Relaxed structures from a DFT study of these cases:
- the reaction Co* + H(Me2amd)(g) → Co(Me2amd)* + 0.5 H2(g) (Me2amd = N,N'-dimethylacetamidinate) at the added Co atom (originally bonded to 3 Co) on Co(0001) with an adatom
- the reaction Co(Me2amd)* → Co(Me2amd)(g) (Me2amd = N,N'-dimethylacetamidinate) at the added Co atom (originally bonded to 3 Co) on Co(0001) with an adatom
- the reaction Co* + H(Me2amd)(g) → Co(Me2amd)(g) + 0.5 H2(g) (Me2amd = N,N'-dimethylacetamidinate) at the added Co atom (originally bonded to 3 Co) on Co(0001) with an adatom
- the etch reaction Co(s) + H(Me2amd)(g) → Co(Me2amd)(g) + 0.5 H2(g) (Me2amd = N,N'-dimethylacetamidinate) of bulk Co (P63/mmc)
- the added Co atom (originally bonded to 3 Co) carrying 1 Me2amd (Me2amd = N,N'-dimethylacetamidinate) on Co(0001) with an adatom

They can include metastable forms and reference structures, such as a clean host or a free molecule. Learned potentials proposed many of the starting structures, and made any amorphous part.

A slab (C4Co76H9N2, net moment 134.2 μB), relaxed in r2SCAN+rVV10 with the first 25 atoms held:
91
Lattice="12.3167 0 0 6.1583 10.6666 0 0 0 25" pbc="T T F"
Co 0 0 6
Co 2.463 0 6
Co 4.927 0 6
Co 7.39 0 6
Co 9.853 0 6
Co 1.232 2.133 6
Co 3.695 2.133 6
Co 6.158 2.133 6
Co 8.622 2.133 6
Co 11.085 2.133 6
Co 2.463 4.267 6
Co 4.927 4.267 6
Co 7.39 4.267 6
Co 9.853 4.267 6
Co 12.317 4.267 6
Co 3.695 6.4 6
Co 6.158 6.4 6
Co 8.622 6.4 6
Co 11.085 6.4 6
Co 13.548 6.4 6
Co 4.927 8.533 6
Co 7.39 8.533 6
Co 9.853 8.533 6
Co 12.317 8.533 6
Co 14.78 8.533 6
Co 2.47 1.444 7.914
Co 7.409 1.429 7.921
Co 9.88 1.388 7.949
Co 13.569 3.567 7.938
Co 7.38 5.629 7.924
Co 4.933 5.674 7.926
Co 12.302 5.68 7.917
Co 8.648 7.823 7.883
Co 13.517 7.808 7.93
Co 16.046 7.815 7.942
Co 7.406 9.941 7.935
Co 14.798 9.92 7.948
Co 17.275 9.919 7.942
Co 4.942 1.389 7.967
Co 12.323 1.392 7.957
Co 6.182 3.546 7.959
Co 11.083 3.522 7.958
Co 3.683 3.563 7.957
Co 8.634 3.553 7.966
Co 9.873 5.674 7.951
Co 14.791 5.672 7.95
Co 6.183 7.787 7.962
Co 11.08 7.82 8.018
Co 9.861 9.976 8.014
Co 12.325 9.959 7.961
Co 8.493 6.471 9.847
Co 7.392 0.041 9.873
Co 9.837 0.042 9.922
Co 12.267 0.05 9.939
Co 2.382 0.072 9.882
Co 3.727 2.128 9.912
Co 6.153 2.145 9.928
Co 8.629 2.196 9.922
Co 13.533 2.168 9.921
Co 4.949 4.249 9.932
Co 12.325 4.261 9.887
Co 3.714 6.388 9.924
Co 13.632 6.377 9.872
Co 14.78 8.527 9.899
Co 7.31 8.584 9.913
Co 17.21 8.568 9.943
Co 11.066 2.202 9.977
Co 2.481 4.253 10.002
Co 6.119 6.416 9.962
Co 11.228 6.413 10.03
Co 9.707 8.551 10.034
Co 12.41 8.555 10.004
Co 7.415 4.328 10.067
Co 9.823 4.34 10.055
Co 11.068 10.583 10.122
N 10.633 9.261 11.587
Co 9.693 6.129 11.657
C 11.717 8.402 11.954
N 11.394 7.037 12.068
H 9.025 10.362 12.385
H 13.356 6.282 12.465
C 9.909 9.828 12.741
H 12.86 10.032 12.733
H 12.022 5.175 12.786
C 12.328 6.221 12.851
H 13.672 8.476 12.897
C 12.705 8.975 12.947
H 10.532 10.529 13.304
H 9.581 9.021 13.409
H 12.332 6.531 13.9
H 12.322 8.875 13.971

A slab (C4Co76H9N2, net moment 133.5 μB), relaxed in r2SCAN+rVV10 with the first 25 atoms held:
91
Lattice="12.3167 0 0 6.1583 10.6666 0 0 0 25" pbc="T T F"
Co 0 0 6
Co 2.463 0 6
Co 4.927 0 6
Co 7.39 0 6
Co 9.853 0 6
Co 1.232 2.133 6
Co 3.695 2.133 6
Co 6.158 2.133 6
Co 8.622 2.133 6
Co 11.085 2.133 6
Co 2.463 4.267 6
Co 4.927 4.267 6
Co 7.39 4.267 6
Co 9.853 4.267 6
Co 12.317 4.267 6
Co 3.695 6.4 6
Co 6.158 6.4 6
Co 8.622 6.4 6
Co 11.085 6.4 6
Co 13.548 6.4 6
Co 4.927 8.533 6
Co 7.39 8.533 6
Co 9.853 8.533 6
Co 12.317 8.533 6
Co 14.78 8.533 6
Co 2.461 1.444 7.927
Co 4.923 1.407 7.943
Co 7.369 1.41 7.948
Co 9.845 1.422 7.928
Co 13.565 3.567 7.938
Co 4.919 5.672 7.947
Co 7.365 5.673 7.885
Co 9.864 5.67 7.929
Co 8.609 7.844 7.932
Co 13.542 7.823 7.92
Co 12.317 9.948 7.914
Co 17.232 9.951 7.925
Co 12.302 1.412 7.957
Co 11.059 3.547 7.952
Co 3.676 3.562 7.965
Co 6.15 3.56 7.96
Co 8.621 3.56 7.965
Co 12.298 5.684 7.969
Co 14.781 5.676 7.956
Co 6.153 7.828 7.965
Co 11.053 7.805 8.023
Co 16.002 7.819 7.952
Co 7.363 9.937 7.951
Co 9.83 9.937 7.965
Co 14.758 9.929 7.97
Co 8.571 6.375 9.813
Co 2.466 0.026 9.877
Co 4.975 0.027 9.861
Co 7.443 0.036 9.931
Co 9.889 0.016 9.903
Co 3.711 2.15 9.914
Co 13.539 2.14 9.914
Co 6.176 2.177 9.923
Co 8.637 2.16 9.914
Co 11.088 2.185 9.934
Co 12.339 4.246 9.899
Co 4.93 4.263 9.939
Co 3.727 6.402 9.921
Co 13.595 6.412 9.875
Co 4.964 8.538 9.927
Co 14.834 8.542 9.943
Co 12.385 8.575 9.853
Co 6.201 10.645 9.924
Co 2.475 4.277 9.97
Co 7.43 4.273 9.979
Co 9.848 4.321 10.03
Co 6.172 6.419 9.959
Co 7.44 8.497 10.026
Co 11.154 6.378 10.183
Co 9.882 8.601 10.192
Co 9.449 6.877 11.762
N 11.485 6.718 12.229
N 10.409 8.719 12.218
H 12.057 4.744 12.535
H 9.073 10.282 12.518
H 4.605 0.083 12.72
H 13.366 5.9 12.778
C 11.349 7.939 12.774
C 12.295 5.729 12.938
C 10.035 9.951 12.91
H 13.142 7.907 13.921
H 12.284 9.457 13.942
H 12.087 5.724 14.012
C 12.16 8.376 13.95
H 9.937 9.801 13.989
H 11.68 8.097 14.893

A slab (C4Co76H9N2, net moment 133.7 μB), relaxed in r2SCAN+rVV10 with the first 25 atoms held:
91
Lattice="12.3167 0 0 6.1583 10.6666 0 0 0 25" pbc="T T F"
Co 0 0 6
Co 2.463 0 6
Co 4.927 0 6
Co 7.39 0 6
Co 9.853 0 6
Co 1.232 2.133 6
Co 3.695 2.133 6
Co 6.158 2.133 6
Co 8.622 2.133 6
Co 11.085 2.133 6
Co 2.463 4.267 6
Co 4.927 4.267 6
Co 7.39 4.267 6
Co 9.853 4.267 6
Co 12.317 4.267 6
Co 3.695 6.4 6
Co 6.158 6.4 6
Co 8.622 6.4 6
Co 11.085 6.4 6
Co 13.548 6.4 6
Co 4.927 8.533 6
Co 7.39 8.533 6
Co 9.853 8.533 6
Co 12.317 8.533 6
Co 14.78 8.533 6
Co 4.887 1.438 7.932
Co 7.38 1.424 7.936
Co 12.303 1.426 7.941
Co 8.582 3.565 7.909
Co 11.112 3.571 7.938
Co 4.915 5.708 7.92
Co 9.853 5.707 7.933
Co 12.317 5.67 7.928
Co 14.766 5.701 7.943
Co 6.153 7.836 7.924
Co 11.077 7.856 7.895
Co 9.837 9.992 7.943
Co 14.767 9.964 7.944
Co 2.438 1.428 7.967
Co 9.862 1.417 7.957
Co 3.692 3.59 7.956
Co 6.169 3.566 7.97
Co 13.526 3.583 7.983
Co 7.424 5.687 8.021
Co 8.622 7.811 7.971
Co 13.522 7.828 7.966
Co 16.017 7.837 7.957
Co 7.361 9.974 7.954
Co 12.279 9.982 7.968
Co 17.246 9.972 7.961
Co 9.814 4.165 9.821
Co 4.933 0.013 9.949
Co 3.679 2.134 9.912
Co 6.14 2.118 9.88
Co 8.629 2.087 9.878
Co 13.533 2.151 9.942
Co 4.92 4.274 9.877
Co 3.682 6.375 9.909
Co 6.162 6.403 9.875
Co 11.187 6.486 9.856
Co 4.937 8.547 9.923
Co 7.391 8.536 9.894
Co 14.79 8.508 9.922
Co 9.875 8.557 9.878
Co 8.623 10.643 9.942
Co 16.035 10.646 9.931
Co 13.553 10.657 9.913
Co 0.014 0.019 9.954
Co 11.105 2.136 9.971
Co 14.742 4.242 9.965
Co 13.575 6.375 9.977
Co 12.353 8.564 9.956
Co 12.243 4.313 10.111
Co 7.383 4.251 10.167
Co 8.688 6.423 10.184
Co 10.39 5.36 11.596
N 7.309 4.378 12.146
H 6.562 2.432 12.228
N 8.675 6.243 12.266
H 9.78 8.006 12.481
C 6.544 3.341 12.837
C 7.782 5.382 12.845
H 5.496 3.628 12.969
C 8.982 7.48 13.006
H 8.116 8.149 13.035
H 6.979 3.084 13.806
H 9.32 7.284 14.028
C 7.354 5.641 14.261
H 6.993 6.667 14.346
H 6.558 4.976 14.576
H 8.193 5.54 14.953

A slab (C4Co76H9N2, net moment 133.8 μB), relaxed in r2SCAN+rVV10 with the first 25 atoms held:
91
Lattice="12.3167 0 0 6.1583 10.6666 0 0 0 25" pbc="T T F"
Co 0 0 6
Co 2.463 0 6
Co 4.927 0 6
Co 7.39 0 6
Co 9.853 0 6
Co 1.232 2.133 6
Co 3.695 2.133 6
Co 6.158 2.133 6
Co 8.622 2.133 6
Co 11.085 2.133 6
Co 2.463 4.267 6
Co 4.927 4.267 6
Co 7.39 4.267 6
Co 9.853 4.267 6
Co 12.317 4.267 6
Co 3.695 6.4 6
Co 6.158 6.4 6
Co 8.622 6.4 6
Co 11.085 6.4 6
Co 13.548 6.4 6
Co 4.927 8.533 6
Co 7.39 8.533 6
Co 9.853 8.533 6
Co 12.317 8.533 6
Co 14.78 8.533 6
Co 7.395 1.423 7.937
Co 2.487 1.452 7.922
Co 8.601 3.568 7.931
Co 11.114 3.55 7.922
Co 4.931 5.691 7.918
Co 7.381 5.651 7.937
Co 9.863 5.678 7.934
Co 13.536 7.839 7.938
Co 8.64 7.855 7.904
Co 12.324 9.949 7.914
Co 7.381 9.958 7.928
Co 4.947 1.404 7.953
Co 9.874 1.43 7.953
Co 12.357 1.42 7.954
Co 3.703 3.575 7.968
Co 6.191 3.555 7.983
Co 13.594 3.578 7.952
Co 12.309 5.697 7.967
Co 14.791 5.684 7.958
Co 6.143 7.825 7.96
Co 11.054 7.792 8.037
Co 16.024 7.841 7.963
Co 9.846 9.944 7.972
Co 14.784 9.949 7.953
Co 17.244 9.937 7.958
Co 8.54 6.498 9.811
Co 2.448 0.031 9.869
Co 4.939 0.012 9.877
Co 7.389 0.023 9.904
Co 8.594 2.137 9.927
Co 11.1 2.108 9.919
Co 3.707 2.155 9.914
Co 13.551 2.153 9.92
Co 9.87 4.175 9.886
Co 4.949 4.272 9.94
Co 12.339 4.25 9.886
Co 3.701 6.395 9.922
Co 13.558 6.409 9.898
Co 14.787 8.513 9.938
Co 7.343 8.564 9.888
Co 12.314 8.553 9.883
Co 15.997 10.651 9.912
Co 18.448 10.664 9.924
Co 6.159 2.189 9.958
Co 14.777 4.277 9.992
Co 6.142 6.401 9.971
Co 17.225 8.537 10.01
Co 7.465 4.321 10.114
Co 11.097 6.334 10.168
Co 9.845 8.553 10.179
Co 9.328 5.484 11.596
N 10.082 8.581 12.15
N 10.98 6.45 12.275
H 8.782 10.203 12.286
H 11.876 4.577 12.503
C 10.744 7.676 12.834
C 9.627 9.787 12.841
H 10.409 10.555 12.874
C 11.88 5.544 13.007
H 12.912 5.912 12.996
H 9.278 9.577 13.854
H 11.564 5.388 14.042
H 12.337 7.672 14.245
C 11.284 7.956 14.207
H 11.207 9.005 14.468
H 10.766 7.364 14.966

A molecule (C4CoH9N2, net moment 2 μB), relaxed in r2SCAN+rVV10:
16
C4CoH9N2
Co -1.906 1.586 0.556
N -0.004 1.28 0.649
C 1.289 1.769 1.052
C -0.154 0.098 0.039
C 1.01 -0.793 -0.271
N -1.415 -0.17 -0.249
C -1.829 -1.375 -0.922
H 1.776 1.117 1.79
H 1.98 1.884 0.206
H 1.17 2.748 1.512
H 1.697 -0.289 -0.955
H 0.696 -1.731 -0.721
H 1.573 -1.008 0.64
H -2.912 -1.36 -1.036
H -1.398 -1.47 -1.927
H -1.575 -2.284 -0.362

A molecule (C4CoH9N2, net moment 2 μB), relaxed in r2SCAN+rVV10:
16
C4CoH9N2
Co -2.498 0.146 0.441
N -0.882 1.13 0.073
C -0.254 2.412 -0.124
C -0.185 -0.012 0.022
C 1.293 -0.035 -0.227
N -0.94 -1.078 0.222
C -0.415 -2.419 0.242
H -1.001 3.194 0.001
H 0.549 2.605 0.599
H 0.172 2.524 -1.131
H 1.817 0.475 0.584
H 1.675 -1.05 -0.306
H 1.529 0.505 -1.146
H 0.329 -2.573 1.033
H -1.233 -3.114 0.429
H 0.044 -2.71 -0.711
